Relaxed point defects in LiGe2Ag3O6 (P63/mcm)

Each is one defect in a periodic cell, named by the atoms that it adds and removes. Nearby atoms may have rearranged, and its site needn't be the most stable one. Unless it was free, the lattice is the bulk crystal's, which may come from another functional.

One O vacancy (Ag24Ge16Li8O47, charge +2), loosely relaxed in r2SCAN:
95
Lattice="10.1414 0 0 5.0707 8.7827 0 0 0 12.3885" pbc="T T T"
Ge 7.58 1.447 0.002
Ge 10.117 2.9 0.016
Ge 5.121 2.977 0.008
Li 7.629 4.322 0.012
Li 12.698 4.456 0.011
Ge 10.193 5.799 0.008
Ge 5.046 5.881 0.016
Ge 12.653 7.331 0.002
Li 10.122 8.781 0.074
O 9.229 1.539 0.994
O 4.117 1.618 0.993
O 1.609 2.725 1.04
O 6.704 2.808 1.02
O 4.373 4.409 1.015
O 9.443 4.37 1.014
O 11.776 5.97 1.02
O 6.681 6.052 1.039
O 9.189 7.157 0.988
O 14.302 7.241 0.998
O 11.941 8.78 1.008
Ag 1.603 0 3.07
Ag 6.756 -0.001 3.11
Ag 4.168 1.474 3.099
Ag 9.261 1.478 3.098
Ag 1.671 2.878 3.135
Ag 6.736 2.906 3.118
Ag 4.245 4.394 3.116
Ag 9.314 4.388 3.116
Ag 6.746 5.907 3.133
Ag 11.816 5.873 3.118
Ag 9.248 7.31 3.101
Ag 14.336 7.305 3.098
O 1.84 -0.001 5.225
O 6.904 0 5.188
O 4.159 1.576 5.182
O 9.234 1.588 5.181
O 1.627 2.802 5.202
O 6.699 2.809 5.191
O 4.374 4.391 5.188
O 9.444 4.393 5.192
O 6.699 5.983 5.201
O 11.772 5.974 5.191
O 4.166 7.197 5.18
O 9.233 7.208 5.186
Li 0.012 0.001 6.198
Li 5.077 0 6.206
Ge 2.543 1.451 6.207
Ge 7.613 1.463 6.19
Ge 5.081 2.926 6.186
Ge 10.147 2.93 6.2
Li 2.54 4.391 6.191
Li 7.612 4.393 6.192
Ge 5.079 5.854 6.198
Ge 10.152 5.858 6.187
Ge 7.616 7.332 6.208
Ge 12.684 7.321 6.189
O 3.257 0.001 7.237
O 8.325 0.001 7.183
O 0.92 1.592 7.208
O 5.99 1.584 7.194
O 3.456 2.809 7.174
O 8.525 2.805 7.194
O 5.777 4.388 7.201
O 10.849 4.396 7.201
O 3.457 5.98 7.191
O 8.526 5.974 7.175
O 5.992 7.191 7.209
O 11.063 7.199 7.196
Ag 3.412 2.937 9.229
Ag 8.482 5.843 9.229
Ag 8.414 -0.001 9.262
Ag 0.859 1.469 9.288
Ag 5.924 1.489 9.284
Ag 8.466 2.895 9.281
Ag 5.914 4.407 9.292
Ag 10.986 4.374 9.292
Ag 3.398 5.885 9.279
Ag 5.932 7.312 9.289
Ag 10.995 7.29 9.285
Ag 8.445 8.781 9.367
O 3.501 2.911 11.33
O 8.572 5.867 11.33
O 0.937 1.539 11.421
O 5.955 1.602 11.396
O 8.523 2.775 11.39
O 10.889 4.332 11.412
O 5.817 4.446 11.414
O 13.595 6.005 11.39
O 6.009 7.241 11.422
O 11.028 7.175 11.397
O 13.331 8.781 11.36
O 8.165 8.781 11.62
Li 15.076 8.781 12.188
Ge 2.598 1.668 12.273
Ge 7.669 7.111 12.272

One O vacancy (Ag24Ge16Li8O47), relaxed in r2SCAN:
95
Lattice="10.1414 0 0 5.0707 8.7827 0 0 0 12.3885" pbc="T T T"
Ge 2.542 1.496 0.041
Ge 7.586 1.462 0.007
Ge 5.07 2.941 0.013
Ge 10.123 2.921 0.017
Ge 10.144 5.833 0.011
Ge 5.053 5.86 0.017
Ge 7.616 7.276 0.031
Ge 12.659 7.316 0.007
Li 10.138 8.779 0.025
O 4.171 1.594 1.03
O 9.217 1.565 1
O 6.692 2.812 1.012
O 11.746 2.833 1.024
O 4.352 4.397 1.014
O 9.421 4.382 1.015
O 6.676 5.95 1.025
O 11.765 5.968 1.011
O 9.245 7.181 1.023
O 14.29 7.214 1.003
O 11.957 8.779 1.007
Ag 1.773 0.001 2.529
Ag 6.79 0 3.106
Ag 4.214 1.468 3.127
Ag 9.323 1.459 3.102
Ag 1.681 2.889 3.122
Ag 6.756 2.907 3.111
Ag 4.249 4.393 3.113
Ag 9.317 4.389 3.114
Ag 6.751 5.896 3.121
Ag 11.835 5.875 3.111
Ag 4.258 7.332 3.104
Ag 9.286 7.313 3.122
O 1.877 0.002 5.116
O 6.904 0.003 5.196
O 4.177 1.587 5.206
O 9.232 1.591 5.194
O 1.63 2.817 5.202
O 6.697 2.813 5.204
O 4.372 4.396 5.203
O 9.443 4.391 5.205
O 6.701 5.97 5.202
O 11.769 5.975 5.203
O 4.161 7.197 5.193
O 9.247 7.198 5.202
Li 0.024 0.003 6.145
Li 5.073 0.002 6.211
Ge 2.536 1.44 6.168
Ge 7.614 1.469 6.196
Ge 5.07 2.929 6.209
Ge 10.152 2.926 6.203
Li 2.542 4.387 6.207
Li 7.613 4.4 6.207
Ge 5.082 5.863 6.202
Ge 10.142 5.859 6.207
Ge 7.606 7.347 6.167
Ge 12.684 7.321 6.195
O 3.243 0.002 7.204
O 8.321 0.003 7.193
O 0.919 1.577 7.194
O 5.996 1.588 7.208
O 3.448 2.8 7.201
O 8.528 2.809 7.205
O 5.78 4.395 7.21
O 10.852 4.394 7.209
O 3.457 5.98 7.203
O 8.519 5.988 7.199
O 5.989 7.213 7.192
O 11.067 7.201 7.207
Ag 8.427 0 9.279
Ag 0.858 1.469 9.304
Ag 5.922 1.481 9.297
Ag 3.382 2.902 9.294
Ag 8.462 2.908 9.293
Ag 5.892 4.396 9.298
Ag 10.965 4.388 9.296
Ag 3.393 5.875 9.291
Ag 8.454 5.877 9.29
Ag 5.93 7.313 9.302
Ag 10.994 7.299 9.297
Ag 8.437 8.78 9.321
O 8.278 -0.001 11.375
O 0.908 1.542 11.438
O 5.967 1.588 11.396
O 3.441 2.803 11.403
O 8.513 2.798 11.388
O 5.767 4.405 11.393
O 10.842 4.373 11.392
O 8.514 5.97 11.399
O 13.586 5.982 11.387
O 5.98 7.237 11.435
O 11.04 7.188 11.396
O 8.262 8.779 11.462
Li 15.108 8.781 12.264
Li 7.604 4.376 12.387
Li 12.672 4.398 12.386

One O vacancy (Ag24Ge16Li8O47, charge +1, atomic moments summing to 0.7 μB), loosely relaxed in r2SCAN:
95
Lattice="10.1414 0 0 5.0707 8.7827 0 0 0 12.3885" pbc="T T T"
Ge 7.582 1.455 0.004
Ge 10.116 2.911 0.015
Ge 5.099 2.961 0.007
Li 7.614 4.348 0.004
Li 12.683 4.43 0.004
Ge 10.17 5.817 0.006
Ge 5.045 5.868 0.016
Ge 12.654 7.324 0.004
Li 10.126 8.78 0.047
O 4.134 1.611 1.001
O 9.219 1.557 0.996
O 6.695 2.809 1.015
O 11.75 2.789 1.026
O 4.36 4.4 1.013
O 9.43 4.378 1.011
O 6.679 5.992 1.025
O 11.767 5.97 1.014
O 9.208 7.167 0.998
O 14.292 7.223 0.998
O 11.947 8.78 1.006
Ag 1.703 0.001 2.905
Ag 6.777 0 3.109
Ag 4.194 1.472 3.107
Ag 9.297 1.468 3.102
Ag 1.682 2.891 3.127
Ag 6.75 2.907 3.115
Ag 4.249 4.396 3.114
Ag 9.318 4.389 3.114
Ag 6.754 5.895 3.125
Ag 11.826 5.877 3.115
Ag 4.231 7.32 3.103
Ag 9.269 7.312 3.106
O 1.856 0.002 5.173
O 6.907 0.002 5.194
O 4.17 1.582 5.194
O 9.236 1.589 5.193
O 1.63 2.809 5.205
O 6.701 2.811 5.198
O 4.376 4.394 5.196
O 9.446 4.392 5.198
O 6.701 5.977 5.204
O 11.773 5.975 5.197
O 4.166 7.198 5.192
O 9.241 7.203 5.195
Li 0.018 0.002 6.171
Li 5.076 0.001 6.208
Ge 2.542 1.448 6.19
Ge 7.616 1.466 6.195
Ge 5.078 2.928 6.196
Ge 10.151 2.929 6.203
Li 2.542 4.39 6.198
Li 7.615 4.397 6.199
Ge 5.082 5.859 6.202
Ge 10.15 5.859 6.195
Ge 7.613 7.338 6.189
Ge 12.687 7.321 6.195
O 3.251 0.002 7.22
O 8.324 0.002 7.192
O 0.922 1.585 7.203
O 5.995 1.587 7.202
O 3.454 2.807 7.186
O 8.528 2.808 7.202
O 5.78 4.391 7.205
O 10.852 4.396 7.206
O 3.459 5.979 7.2
O 8.524 5.98 7.185
O 5.993 7.202 7.203
O 11.067 7.2 7.202
Ag 8.421 0 9.274
Ag 0.859 1.467 9.296
Ag 5.922 1.486 9.29
Ag 3.397 2.923 9.253
Ag 8.465 2.901 9.287
Ag 5.903 4.401 9.294
Ag 10.975 4.381 9.293
Ag 3.396 5.881 9.286
Ag 8.467 5.858 9.251
Ag 5.93 7.314 9.295
Ag 10.994 7.295 9.291
Ag 8.439 8.782 9.347
O 0.92 1.539 11.43
O 5.958 1.594 11.395
O 8.516 2.787 11.387
O 3.472 2.865 11.354
O 5.791 4.426 11.4
O 10.864 4.353 11.4
O 8.542 5.912 11.352
O 13.588 5.994 11.387
O 5.993 7.24 11.43
O 11.031 7.184 11.395
O 13.341 8.782 11.371
O 8.201 8.781 11.551
Li 10.025 -0.001 12.239
Ge 2.571 1.607 12.333
Ge 7.644 7.171 12.331

One O vacancy (Ag24Ge16Li8O47, charge +2), relaxed in HSE06:
95
Lattice="10.1414 0 0 5.0707 8.7827 0 0 0 12.3885" pbc="T T T"
Ge 7.579 1.446 0
Ge 10.111 2.898 0.011
Ge 5.122 2.977 0.011
Li 7.628 4.316 0.005
Li 12.698 4.462 0.004
Ge 10.194 5.799 0.011
Ge 5.04 5.882 0.012
Ge 12.651 7.332 0
Li 10.119 8.78 0.085
O 9.226 1.541 0.993
O 4.106 1.635 0.994
O 1.599 2.697 1.043
O 6.701 2.802 1.018
O 4.379 4.411 1.012
O 9.45 4.367 1.01
O 11.774 5.976 1.018
O 6.67 6.079 1.042
O 9.178 7.14 0.991
O 14.3 7.239 0.995
O 11.949 8.78 1.007
Ag 1.586 0 3.122
Ag 6.758 -0.001 3.109
Ag 4.171 1.477 3.099
Ag 9.26 1.48 3.096
Ag 1.672 2.876 3.135
Ag 6.735 2.908 3.115
Ag 4.245 4.397 3.112
Ag 9.314 4.386 3.112
Ag 6.746 5.907 3.134
Ag 11.813 5.873 3.115
Ag 9.246 7.304 3.1
Ag 14.333 7.303 3.096
O 1.856 0 5.237
O 6.918 0 5.185
O 4.157 1.584 5.183
O 9.233 1.596 5.178
O 1.627 2.793 5.202
O 6.697 2.799 5.188
O 4.389 4.391 5.186
O 9.459 4.392 5.188
O 6.698 5.991 5.201
O 11.769 5.984 5.187
O 4.164 7.189 5.177
O 9.23 7.201 5.186
Li 0.013 0.001 6.202
Li 5.08 0 6.209
Ge 2.549 1.454 6.214
Ge 7.616 1.463 6.189
Ge 5.085 2.926 6.186
Ge 10.151 2.93 6.199
Li 2.544 4.393 6.19
Li 7.616 4.391 6.191
Ge 5.081 5.854 6.198
Ge 10.157 5.858 6.186
Ge 7.622 7.33 6.214
Ge 12.687 7.321 6.188
O 3.247 0.001 7.245
O 8.316 0.001 7.186
O 0.927 1.6 7.21
O 5.999 1.593 7.198
O 3.466 2.804 7.177
O 8.534 2.795 7.195
O 5.771 4.389 7.203
O 10.843 4.396 7.203
O 3.465 5.99 7.193
O 8.536 5.979 7.178
O 5.999 7.183 7.21
O 11.071 7.19 7.199
Ag 3.41 2.937 9.229
Ag 8.481 5.844 9.229
Ag 8.413 -0.001 9.261
Ag 0.861 1.473 9.285
Ag 5.924 1.491 9.285
Ag 8.467 2.895 9.28
Ag 5.911 4.404 9.293
Ag 10.983 4.376 9.293
Ag 3.398 5.888 9.279
Ag 5.933 7.309 9.285
Ag 10.995 7.289 9.286
Ag 8.444 8.782 9.376
O 3.498 2.9 11.325
O 8.569 5.877 11.324
O 0.938 1.558 11.408
O 5.957 1.612 11.394
O 8.523 2.769 11.387
O 10.88 4.334 11.412
O 5.807 4.444 11.413
O 13.594 6.011 11.387
O 6.009 7.221 11.407
O 11.029 7.166 11.394
O 13.32 8.781 11.356
O 8.144 8.78 11.642
Li 15.073 8.782 12.163
Ge 2.593 1.668 12.272
Ge 7.664 7.109 12.271

One O vacancy (Ag24Ge16Li8O47, charge +1, atomic moments summing to 0.6 μB), loosely relaxed in HSE06:
95
Lattice="10.1414 0 0 5.0707 8.7827 0 0 0 12.3885" pbc="T T T"
Ge 7.585 1.455 0.004
Ge 10.106 2.909 0.013
Ge 5.101 2.963 0.007
Li 7.612 4.343 0.001
Li 12.681 4.435 0.001
Ge 10.174 5.815 0.006
Ge 5.037 5.87 0.013
Ge 12.656 7.324 0.004
Li 10.125 8.78 0.056
O 4.121 1.625 0.999
O 9.215 1.562 1.003
O 1.602 2.774 1.02
O 6.69 2.8 1.014
O 4.369 4.402 1.01
O 9.439 4.378 1.009
O 6.673 6.006 1.02
O 11.763 5.978 1.015
O 9.194 7.152 0.995
O 14.288 7.216 1.003
O 11.957 8.781 1.008
Ag 1.7 0.001 2.927
Ag 6.778 0.001 3.109
Ag 4.189 1.469 3.109
Ag 9.302 1.463 3.105
Ag 1.68 2.884 3.127
Ag 6.75 2.905 3.113
Ag 4.251 4.396 3.112
Ag 9.32 4.388 3.113
Ag 6.752 5.902 3.126
Ag 11.826 5.877 3.113
Ag 4.233 7.324 3.106
Ag 9.263 7.315 3.107
O 1.867 0.001 5.184
O 6.919 0.002 5.192
O 4.166 1.591 5.195
O 9.231 1.598 5.193
O 1.627 2.801 5.204
O 6.698 2.801 5.195
O 4.389 4.395 5.193
O 9.46 4.392 5.195
O 6.697 5.985 5.203
O 11.77 5.985 5.194
O 4.161 7.189 5.192
O 9.237 7.195 5.195
Li 0.019 0.002 6.174
Li 5.077 0.002 6.211
Ge 2.542 1.447 6.193
Ge 7.617 1.466 6.196
Ge 5.081 2.927 6.195
Ge 10.154 2.928 6.203
Li 2.545 4.39 6.196
Li 7.616 4.397 6.197
Ge 5.083 5.86 6.203
Ge 10.152 5.86 6.195
Ge 7.614 7.34 6.192
Ge 12.688 7.321 6.196
O 3.241 0.002 7.231
O 8.314 0.003 7.196
O 0.928 1.594 7.21
O 6.001 1.596 7.206
O 3.461 2.799 7.186
O 8.535 2.8 7.203
O 5.772 4.391 7.207
O 10.844 4.397 7.207
O 3.465 5.988 7.202
O 8.532 5.988 7.186
O 5.999 7.193 7.209
O 11.073 7.191 7.206
Ag 3.398 2.925 9.246
Ag 8.469 5.857 9.245
Ag 8.418 -0.001 9.274
Ag 0.857 1.47 9.298
Ag 5.924 1.486 9.29
Ag 8.464 2.901 9.284
Ag 5.901 4.4 9.292
Ag 10.973 4.382 9.292
Ag 13.536 5.882 9.283
Ag 5.929 7.312 9.297
Ag 10.996 7.295 9.29
Ag 8.439 8.781 9.36
O 3.479 2.866 11.341
O 8.551 5.911 11.341
O 0.925 1.55 11.43
O 5.964 1.603 11.392
O 8.517 2.78 11.378
O 5.78 4.428 11.397
O 10.852 4.35 11.397
O 13.589 6.001 11.379
O 5.997 7.229 11.428
O 11.036 7.176 11.392
O 13.331 8.781 11.367
O 8.177 8.78 11.579
Li 15.091 8.782 12.237
Ge 2.576 1.625 12.319
Ge 7.648 7.153 12.317

One O vacancy (Ag24Ge16Li8O47), loosely relaxed in HSE06:
95
Lattice="10.1414 0 0 5.0707 8.7827 0 0 0 12.3885" pbc="T T T"
Ge 2.543 1.525 0.02
Ge 7.583 1.461 0.007
Ge 5.075 2.945 0.012
Ge 10.115 2.921 0.015
Li 7.601 4.37 -0.001
Ge 10.147 5.827 0.009
Ge 5.045 5.86 0.014
Ge 7.615 7.248 0.014
Ge 12.656 7.317 0.008
Li 10.129 8.779 0.038
O 4.153 1.615 1.022
O 9.209 1.575 1.001
O 6.687 2.806 1.01
O 11.743 2.828 1.016
O 4.358 4.398 1.011
O 9.425 4.379 1.013
O 6.672 5.952 1.018
O 11.759 5.971 1.008
O 9.225 7.159 1.014
O 14.282 7.203 1.004
O 11.958 8.78 1.008
Ag 1.753 0.001 2.42
Ag 6.79 0 3.108
Ag 4.192 1.452 3.129
Ag 9.329 1.453 3.106
Ag 1.686 2.875 3.124
Ag 6.755 2.902 3.112
Ag 4.254 4.392 3.112
Ag 9.322 4.389 3.114
Ag 6.756 5.907 3.124
Ag 11.832 5.877 3.11
Ag 4.261 7.334 3.109
Ag 9.267 7.326 3.122
O 1.888 0.002 5.154
O 6.919 0.003 5.196
O 4.176 1.593 5.211
O 9.233 1.597 5.198
O 1.631 2.807 5.208
O 6.698 2.805 5.203
O 4.387 4.397 5.201
O 9.458 4.391 5.203
O 6.701 5.981 5.208
O 11.77 5.985 5.202
O 4.162 7.192 5.199
O 9.247 7.195 5.206
Li 0.03 0.003 6.156
Li 5.078 0.003 6.217
Ge 2.54 1.436 6.181
Ge 7.619 1.469 6.198
Ge 5.074 2.929 6.207
Ge 10.157 2.926 6.206
Li 2.546 4.386 6.205
Li 7.618 4.403 6.205
Ge 5.087 5.863 6.205
Ge 10.146 5.861 6.205
Ge 12.69 7.321 6.199
Ge 7.611 7.352 6.179
O 3.245 0.003 7.229
O 8.314 0.004 7.2
O 0.925 1.59 7.209
O 6.006 1.597 7.213
O 3.458 2.796 7.205
O 8.536 2.804 7.209
O 5.775 4.393 7.213
O 10.848 4.397 7.211
O 3.466 5.986 7.208
O 8.53 5.993 7.203
O 5.996 7.2 7.207
O 11.076 7.193 7.212
Ag 8.425 0.001 9.283
Ag 0.856 1.472 9.307
Ag 5.924 1.483 9.297
Ag 3.386 2.905 9.284
Ag 8.462 2.907 9.292
Ag 5.89 4.394 9.296
Ag 10.964 4.389 9.294
Ag 3.393 5.878 9.29
Ag 8.457 5.876 9.281
Ag 5.927 7.312 9.306
Ag 10.995 7.299 9.297
Ag 8.44 8.781 9.34
O 0.908 1.55 11.436
O 5.968 1.596 11.392
O 3.444 2.806 11.385
O 8.513 2.79 11.383
O 5.756 4.405 11.388
O 10.832 4.371 11.385
O 8.515 5.968 11.382
O 13.585 5.99 11.382
O 5.981 7.228 11.432
O 11.041 7.18 11.393
O 13.342 8.781 11.377
O 8.23 8.778 11.49
Li 15.103 8.781 12.262
Li 12.67 4.405 12.386
